Relaxed structures: amorphous Si21Te74Se5

A learned potential made each cell by melting and quenching, and DFT then relaxed it at 0 K.

A cell of the glass, with its volume free (5 Se, 21 Si and 74 Te atoms), relaxed in r2SCAN+rVV10:
100
Lattice="15.3023 0 0 0 15.3023 0 0 0 15.3023" pbc="T T T"
Te 2.837 7.311 0.002
Te 12.154 8.736 0.103
Si 4.626 5.479 0.158
Te 4.311 11.277 0.444
Te 9.778 14.573 0.418
Te 3.518 3.245 0.533
Te 9.008 10.525 0.535
Te 2.306 14.56 0.774
Te 0.539 9.853 1.062
Si 11.846 5.396 1.293
Te 13.908 6.841 1.367
Te 7.506 12.653 1.373
Si 4.121 8.916 1.451
Se 8.646 3.033 1.614
Te 0.285 0.97 1.768
Si 6.251 8.024 1.808
Si 14.447 11.835 1.764
Te 5.755 5.64 2.425
Te 9.973 6.692 2.413
Te 12.047 11.368 2.439
Te 4.368 15.036 2.432
Te 12.455 3.23 2.465
Te 0.524 4.569 2.793
Si 10.082 3.244 3.373
Te 12.061 13.967 3.504
Se 0.394 12.422 3.614
Te 3.064 9.206 3.766
Te 4.328 11.747 3.76
Te 7.359 8.692 3.99
Te 2.312 6.124 4.137
Te 8.191 12.881 4.06
Te 15.28 0.939 4.504
Se 9.688 1.315 4.514
Te 6.078 2.114 4.45
Si 6.603 11.023 4.639
Te 3.295 1.814 4.722
Si 14.281 13.903 4.657
Te 9.836 5.305 4.813
Te 13.781 5.297 4.816
Te 12.236 9.048 4.995
Te 0.205 7.145 5.896
Te 6.083 5.238 6.509
Te 11.049 10.947 6.597
Si 10.451 1.609 6.662
Te 2.477 3.633 6.799
Te 6.547 1.006 6.91
Te 12.953 1.951 6.99
Te 12.652 7.11 7.006
Te 6.624 11.095 7.146
Te 14.309 13.274 7.114
Te 3.144 12.795 7.16
Te 2.963 10.069 7.606
Te 10.101 14.594 7.577
Si 7.048 3.313 7.85
Te 8.919 9.516 7.756
Te 9.595 3.592 7.966
Si 12.606 14.935 7.971
Te 0.403 9.646 8.612
Te 1.583 1.895 8.798
Si 5.434 5.887 8.879
Te 3.061 6.736 8.879
Te 14.879 5.564 9.381
Te 11.537 8.651 9.723
Te 3.328 13.862 9.685
Te 12.096 11.415 9.826
Te 6.775 7.793 9.877
Te 5.947 14.668 9.925
Te 5.962 3.72 10.099
Si 0.841 3.664 10.49
Te 12.649 14.686 10.465
Te 12.304 2.723 11.025
Te 8.798 6.231 10.978
Si 1.099 9.489 11.074
Te 3.501 8.588 11.17
Te 12.882 5.417 11.333
Te 15.291 15.265 11.539
Si 14.648 2.414 11.848
Se 9.004 14.301 11.798
Te 2.706 4.637 11.93
Si 6.882 13.458 11.929
Te 6.822 10.958 12.033
Te 0.837 11.858 11.997
Te 10.031 8.442 12.072
Te 14.984 7.945 12.537
Te 11.67 11.657 12.581
Te 2.675 0.614 12.947
Te 4.183 11.087 12.932
Si 14.056 11.621 13.421
Te 7.789 2.411 13.514
Te 6.26 5.69 13.635
Si 2.172 2.946 13.728
Si 8.282 15.24 13.788
Se 6.146 14.334 13.915
Te 14.988 3.118 14.26
Te 10.822 5.158 14.273
Si 14.315 9.543 14.372
Te 11.546 1.148 14.542
Si 9.818 2.928 14.913
Te 7.423 8.296 14.85
Te 14.263 13.496 15.121

A cell of the glass, with its volume free (5 Se, 21 Si and 74 Te atoms), relaxed in r2SCAN+rVV10:
100
Lattice="15.342 0 0 0 15.342 0 0 0 15.342" pbc="T T T"
Te 7.452 4.853 0.332
Te 3.4 15.267 0.329
Te 3.472 7.758 0.359
Si 10.709 0.917 0.457
Te 6.425 8.865 0.583
Te 3.353 11.505 0.591
Te 5.58 2.748 0.715
Se 0.018 13.765 0.656
Te 10.675 13.779 0.706
Si 1.049 0.428 1.148
Te 8.798 10.3 1.084
Te 8.457 0.17 1.354
Te 14.984 4.179 1.506
Te 11.519 6.655 1.59
Si 12.545 8.992 1.61
Te 15.07 8.902 1.824
Te 12.084 2.407 1.943
Te 2.171 5.169 2.313
Si 4.271 3.74 2.649
Te 5.467 5.905 3.25
Te 6.305 11.926 3.319
Te 13.281 0.322 3.365
Te 8.428 2.882 3.475
Te 0.6 0.998 3.555
Te 11.4 10.17 3.576
Si 14.616 8.235 4.221
Te 13.05 6.295 4.266
Te 2.597 10.17 4.309
Te 4.11 2.105 4.56
Te 14.503 12.387 4.608
Te 9.998 14.555 4.701
Te 8.89 5.362 4.809
Si 13.44 10.114 5.035
Te 6.682 9.799 5.07
Te 6.449 13.916 5.221
Te 0.719 4.597 5.293
Si 9.384 1.566 5.378
Te 1.461 7.645 5.383
Se 2.587 13.816 5.47
Si 1.332 11.917 5.756
Te 4.812 5.891 5.948
Si 3.132 4.005 5.964
Si 4.478 10.537 6.044
Se 11.283 2.548 6.159
Si 4.482 12.891 6.387
Si 10.072 4.384 6.77
Te 7.573 1.542 7.234
Te 14.733 2.962 7.217
Te 10.073 10.718 7.196
Te 11.05 13.828 7.193
Te 12.699 9.827 7.434
Te 11.626 6.269 7.469
Te 8.981 8.004 7.697
Te 1.224 11.021 8.046
Te 3.769 9.461 8.203
Te 3.241 3.935 8.484
Te 8.467 3.794 8.652
Te 14.809 7.324 8.878
Te 4.807 13.235 8.879
Te 6.625 9.083 9.009
Te 7.251 11.918 8.984
Te 1.503 0.197 9.082
Si 1.073 2.675 9.057
Te 13.737 13.049 9.36
Te 9.014 14.774 9.353
Te 12.299 1.518 9.709
Te 11.358 5.463 10.214
Te 5.342 1.922 10.304
Te 1.785 7.277 10.41
Si 13.036 7.291 10.725
Te 11.722 9.452 10.792
Si 12.502 14.631 10.916
Te 0.305 3.667 11.259
Te 13.871 11.163 11.341
Te 2.857 0.088 11.506
Te 10.328 13.442 11.473
Te 7.149 0.365 11.798
Si 13.604 2.229 11.755
Te 5.981 5.88 11.777
Te 4.158 3.819 12.021
Te 4.621 9.846 12.197
Te 8.588 9.374 12.366
Te 1.767 12.948 12.401
Te 5.318 13.684 12.56
Si 0.867 7.55 12.702
Te 13.896 0.012 12.914
Te 7.906 4.367 13.024
Te 13.85 6.776 13.066
Te 12.246 3.771 13.303
Te 10.277 1.856 13.497
Se 0.89 9.65 13.627
Si 6.611 10.194 13.733
Te 2.342 5.929 13.966
Si 3.101 9.739 14.191
Te 7.118 12.591 14.449
Si 9.947 9.144 14.503
Se 10.189 6.923 14.59
Te 12.203 10.308 14.806
Si 1.99 13.336 14.888
Te 0.508 2.406 14.968

A cell of the glass, with its volume free (5 Se, 21 Si and 74 Te atoms), relaxed in r2SCAN+rVV10:
100
Lattice="15.2524 0 0 0 15.2524 0 0 0 15.2524" pbc="T T T"
Se 12.383 7.14 0.134
Si 13.357 1.812 0.556
Si 2.849 8.995 0.998
Te 7.398 0.896 1.35
Si 3.293 2.237 1.498
Te 1.178 3.578 1.622
Te 10.494 13.331 1.649
Te 11.996 3.549 1.748
Te 9.02 7.538 1.791
Te 4.192 10.973 1.942
Te 6.133 7.225 2.056
Te 12.214 9.951 2.483
Te 0.471 12.016 2.51
Te 3.076 15.161 2.487
Te 14.044 0.454 2.602
Te 2.957 7.075 2.592
Te 4.879 3.79 2.739
Si 8.664 14.57 2.861
Te 8.222 10.567 2.966
Si 5.917 9.507 3.136
Si 11.896 14.595 3.328
Te 14.172 6.072 3.772
Si 13.736 11.462 3.805
Te 7.038 12.959 3.961
Te 6.364 1.92 4.244
Te 0.722 8.131 4.327
Te 10.085 0.718 4.459
Si 4.132 0.681 4.617
Te 11.435 9.053 5.022
Te 2.754 10.836 4.99
Se 12.79 13.239 4.969
Te 1.98 4.158 5.126
Te 9.16 5.139 5.244
Te 6.679 6.463 5.502
Te 5.118 9.341 5.543
Si 14.873 4.867 5.892
Te 13.939 9.922 5.922
Si 2.836 1.993 6.106
Te 4.421 13.925 6.142
Te 13.203 3.053 6.44
Te 1.143 0.225 6.773
Te 10.09 12.36 6.76
Te 10.77 6.364 7.023
Te 6.332 0.369 7.261
Te 15.048 6.723 7.657
Te 2.112 10.113 7.69
Te 4.586 2.55 7.929
Te 7.615 11.803 7.888
Te 10.506 1.151 8.033
Si 14.725 1.7 7.962
Si 6.303 6.073 7.995
Te 3.759 5.843 8.194
Si 10.816 13.953 8.588
Te 7.58 3.96 8.672
Se 13.06 13.474 8.761
Te 4.135 11.614 8.914
Te 6.89 8.166 9.238
Te 0.88 3.208 9.432
Te 9.868 5.187 9.524
Si 13.708 0.278 9.568
Te 10.785 10.017 9.706
Te 14.231 5.138 9.774
Si 8.851 11.638 10.083
Te 1.885 13.096 10.054
Te 5.689 14.253 10.344
Te 11.747 1.565 10.49
Se 9.742 13.669 10.624
Si 3.762 6.36 10.686
Te 1.97 8.188 10.836
Te 3.103 0.124 10.9
Te 6.126 6.782 11.479
Te 0.02 15.126 11.518
Te 13.502 8.319 11.618
Te 3.184 4.232 11.921
Te 7.297 10.847 11.96
Si 11.209 9.311 12.088
Te 7.402 1.476 12.291
Si 5.537 12.655 12.285
Te 3.205 11.456 12.431
Te 9.271 3.419 12.64
Te 9.445 7.642 12.719
Te 12.438 4.462 12.885
Te 13.727 12.06 12.891
Si 1.624 8.015 13.387
Si 13.614 6.62 13.501
Se 0.542 6.02 13.837
Te 11.344 10.982 13.95
Te 12.186 0.411 14.105
Te 8.358 14.863 14.131
Te 4.059 8.142 14.181
Te 4.606 4.682 14.302
Te 2.637 13.155 14.447
Te 4.364 1.902 14.488
Te 0.232 2.345 14.597
Te 5.568 13.749 14.577
Te 8.652 9.229 14.842
Te 8.796 4.95 15.013
Si 11.364 5.079 15.097
Te 0.701 9.747 15.082
Te 13.87 13.592 15.189

A cell of the glass, with its volume free (5 Se, 21 Si and 74 Te atoms), relaxed in r2SCAN+rVV10:
100
Lattice="15.3081 0 0 0 15.3081 0 0 0 15.3081" pbc="T T T"
Te 3.536 15.033 0.047
Te 6.248 4.172 0.316
Te 11.475 2.887 0.391
Te 14.105 3.619 0.672
Te 13.905 9.271 1.167
Te 7.124 1.735 1.382
Te 3.229 6.623 1.627
Te 4.624 10.721 1.595
Si 7.008 9.872 1.735
Te 13.299 13.447 1.775
Te 10.707 14.382 1.922
Te 1.229 12.355 2.129
Se 14.93 1.71 2.197
Te 7.686 7.518 2.236
Si 4.727 4.643 2.259
Te 11.562 9.781 2.655
Te 3.311 2.637 2.776
Te 0.765 5.863 2.798
Te 0.718 9.715 2.797
Si 11.124 3.012 2.92
Te 9.031 4.299 3.434
Te 7.896 11.421 3.514
Si 5.409 11.964 3.667
Te 4.744 14.42 3.702
Si 10.979 0.777 3.767
Se 12.766 4.153 4.07
Si 2.052 4.257 4.234
Si 14.131 2.326 4.263
Si 5.463 5.165 4.472
Te 12.471 11.448 4.62
Te 6.726 7.345 4.843
Te 8.734 0.399 4.853
Te 0.862 13.414 5.234
Te 12.893 0.426 5.382
Si 8.549 2.844 5.444
Se 3.438 5.564 5.52
Te 10.233 8.157 5.607
Te 4.246 10.771 5.555
Te 0.703 2.872 5.864
Te 6.165 3.326 6.096
Te 13.972 7.682 6.117
Si 12.256 9.495 6.26
Si 3.015 12.789 6.422
Te 4.607 14.74 6.448
Te 0.887 9.231 6.608
Te 8.442 12.62 7.039
Te 10.263 3.498 7.159
Te 0.375 15.031 7.838
Te 7.402 10.231 7.938
Te 14.506 12.516 7.945
Si 9.593 8.921 7.954
Te 5.546 6.878 8.34
Te 1.51 5.785 8.435
Te 11.631 10.316 8.577
Te 2.42 12.038 8.834
Si 1.544 8.256 8.855
Te 7.38 0.958 8.967
Si 9.74 1.91 9.038
Te 14.276 2.91 9.005
Te 3.947 9.13 9.004
Si 8.67 14.068 9.134
Te 11.014 15.018 9.121
Te 9.59 6.822 9.343
Si 15.107 5.005 10.109
Te 3.155 3.239 10.197
Si 7.246 6.947 10.221
Te 4.675 12.961 10.198
Se 13.22 6.235 10.338
Te 13.74 12.775 10.71
Te 10.514 3.464 10.938
Te 0.41 9.274 10.904
Te 0.1 14.944 10.883
Te 8.073 12.483 11.032
Te 12.915 2.12 11.279
Te 7.013 4.77 11.502
Se 7.076 8.876 11.471
Te 3.204 1.021 11.87
Si 14.042 7.657 11.913
Te 4.282 5.205 12.014
Te 1.086 4.668 12.316
Te 2.347 12.614 12.305
Te 6.366 1.149 12.547
Te 4.084 10.523 12.64
Te 12.207 9.174 12.727
Te 9.174 0.762 13.014
Te 12.226 14.397 13.05
Si 8.624 13.665 13.255
Te 9.225 6.171 13.617
Si 7.399 7.966 13.567
Te 14.823 6.351 13.929
Te 10.659 12.365 14.113
Te 2.203 1.926 14.347
Te 5.145 7.196 14.366
Te 2.269 9.332 14.382
Te 0.684 11.614 14.48
Te 11.324 7.566 14.805
Te 8.206 10.054 14.774
Te 14.345 14.742 14.85
Si 5.966 0.349 14.926
Te 6.762 13.252 14.927

A cell of the glass, with its volume free (5 Se, 21 Si and 74 Te atoms), relaxed in r2SCAN+rVV10:
100
Lattice="15.2158 0 0 0 15.2158 0 0 0 15.2158" pbc="T T T"
Si 3.811 1.252 0.083
Te 14.364 7.777 0.415
Te 4.988 6.354 0.684
Te 9.239 11.171 0.786
Te 0.552 13.365 0.824
Te 0.318 2.308 1.041
Te 13.426 10.451 1.153
Si 2.418 15.044 1.376
Te 5.79 1.781 1.599
Te 11.2 13.172 1.713
Te 2.381 9.126 1.89
Te 4.177 13.259 2.008
Te 8.582 7.29 2.321
Te 12.91 0.77 2.369
Te 12.397 3.721 2.529
Si 4.332 7.727 2.717
Si 8.752 9.768 2.841
Si 5.347 15.11 3.21
Te 1.853 1.443 3.252
Te 3.846 5.343 3.3
Te 12.05 6.61 3.302
Se 9.1 2.318 3.456
Te 14.847 6.742 3.544
Se 6.755 10.634 3.538
Te 1.448 11.638 3.707
Te 13.987 10.726 3.796
Te 7.492 14.103 3.995
Si 5.749 8.704 4.284
Si 10.937 3.199 4.494
Te 10.714 9.743 4.458
Te 13.569 0.19 4.993
Te 7.409 7 4.985
Si 8.107 1.066 5.09
Te 4.117 0.504 5.347
Te 14.993 3.724 5.485
Te 10.482 12.321 5.55
Te 10.645 5.379 5.689
Te 3.888 9.35 5.848
Si 11.739 1.574 6.033
Te 0.051 7.823 6.046
Te 6.217 2.411 6.141
Te 1.255 13.107 6.149
Te 3.328 5.06 6.325
Si 0.86 5.561 6.817
Te 9.721 0.269 6.881
Te 5.957 13.409 7.42
Te 8.78 3.943 7.521
Te 14.371 12.007 7.501
Se 7.825 10.098 7.609
Si 9.972 10.963 7.614
Te 4.437 7.267 7.659
Si 14.827 2.856 7.876
Te 11.642 9.073 7.863
Te 1.236 0.913 8.031
Te 12.403 2.367 8.342
Te 8.522 6.569 8.473
Si 7.46 11.976 8.871
Te 0.411 4.857 9.228
Te 1.404 8.913 9.318
Te 9.856 12.536 9.577
Te 4.626 14.471 9.599
Te 4.303 10.076 9.846
Si 15.003 10.828 9.758
Te 6.983 1.513 9.943
Te 5.577 5.271 9.988
Te 12.61 10.093 10.235
Te 2.273 12.972 10.237
Te 12.075 5.622 10.33
Si 0.781 15.034 10.267
Te 13.483 14.596 10.47
Te 9.538 1.275 11.002
Te 3.73 3.478 11.043
Te 9.395 6.05 11.027
Te 6.344 11.705 11.189
Te 14.126 2.436 11.845
Si 5.641 2.13 12.03
Si 4.232 8.803 12.077
Te 8.581 10.279 12.111
Te 1.447 1.243 12.245
Te 6.061 6.993 12.174
Te 1.861 7.922 12.155
Te 0.042 11.45 12.331
Si 12.679 6.037 12.731
Si 13.623 13.357 12.689
Te 13.451 8.426 13.041
Se 11.463 12.639 13.026
Te 4.604 0.064 13.148
Te 14.76 4.757 13.326
Si 8.807 1.262 13.39
Te 7.224 3.253 13.667
Te 4.63 10.391 13.958
Te 10.678 5.502 14.208
Te 7.263 9.116 14.334
Te 8.085 14.218 14.291
Te 11.159 1.354 14.352
Se 14.281 14.745 14.373
Si 10.621 14.107 14.634
Te 2.583 3.403 14.877
Te 10.149 8.186 14.897
Te 2.177 7.117 15.087

A cell of the glass, with its volume free (5 Se, 21 Si and 74 Te atoms), relaxed in r2SCAN+rVV10:
100
Lattice="15.285 0 0 0 15.285 0 0 0 15.285" pbc="T T T"
Te 0.015 4.243 0.372
Te 3.285 10.57 0.403
Te 6.027 12.743 0.524
Si 7.577 14.755 0.508
Si 5.341 7.366 0.665
Si 0.064 1.787 0.948
Te 0.66 10.871 1.078
Te 10.792 7.89 1.246
Te 6.743 5.369 1.347
Te 15.048 8.305 1.524
Te 9.763 14.169 1.622
Te 9.191 10.069 1.928
Te 2.324 1.878 1.967
Te 6.327 0.99 2.128
Te 13.365 1.011 2.362
Si 5.02 14.121 2.374
Te 9.991 3.532 2.589
Te 5.044 8.732 2.748
Te 12.707 12.328 2.697
Te 14.167 5.01 2.77
Te 2.529 14.531 2.822
Si 12.466 3.217 3.262
Si 10.818 10.897 3.655
Te 2.719 5.754 3.806
Te 10.791 6.762 3.783
Te 7.291 7.351 3.83
Te 1.169 8.053 3.909
Te 5.269 12.794 4.522
Te 5.228 3.376 4.966
Te 11.953 9.032 4.972
Si 13.549 12.74 5.048
Te 8.563 14.28 5.045
Te 0.216 11.123 5.208
Te 9.042 2.658 5.41
Si 9.798 12.098 5.391
Te 14.593 15.011 5.384
Te 4.106 15.082 5.616
Te 10.893 0.55 5.743
Te 12.855 3.197 5.794
Te 6.022 5.972 5.843
Si 1.75 5.182 6.067
Te 1.398 2.65 6.204
Te 8.05 10.613 6.408
Te 15.086 6.719 6.612
Te 10.563 4.532 6.816
Te 11.805 12.467 6.899
Si 3.764 3.064 7.034
Si 0.894 11.864 7.497
Te 9.71 8.714 7.663
Te 3.446 9.213 7.714
Te 6.048 15.228 7.763
Te 3.376 11.953 7.974
Te 15.07 14.086 8.023
Te 3.377 5.329 8.059
Te 7.852 5.164 8.663
Si 4.455 1.565 8.754
Te 14.278 3.133 8.999
Te 7.476 7.886 9.087
Te 15.194 5.767 9.213
Se 13.359 9.874 9.4
Si 0.241 10.562 9.351
Te 11.59 6.224 9.812
Te 2.342 0.792 9.984
Te 1.876 8.688 9.975
Te 8.625 14.124 10.061
Te 5.616 2.815 10.642
Si 9.495 5.071 10.611
Te 12.81 0.106 10.722
Te 9.487 2.56 10.799
Te 6.295 10.676 10.837
Te 11.143 13.176 10.83
Te 0.679 12.46 10.993
Te 4.794 6.807 11.312
Te 13.679 3.489 11.684
Si 13.281 9.697 11.711
Si 3.534 2.006 11.825
Si 11.681 2.01 11.901
Te 5.197 13.179 11.89
Si 11.104 7.127 12.139
Se 11.07 9.422 12.245
Si 5.073 9.087 12.4
Si 7.612 13.808 12.355
Se 8.992 6.313 12.486
Te 13.783 12.012 12.645
Te 2.186 3.995 12.663
Te 14.766 7.957 12.692
Te 2.805 10.075 12.938
Si 4.187 5.411 13.392
Te 8.719 11.862 13.54
Se 7.827 0.417 13.685
Te 4.313 0.463 13.696
Te 12.696 6.219 13.906
Te 15.136 0.485 14.052
Te 6.182 4.076 14.114
Te 2.063 14.148 14.125
Te 11.71 1.701 14.41
Te 6.614 8.873 14.375
Te 10.832 13.388 14.451
Te 10.631 4.201 15.024
Se 3.32 6.663 15.101
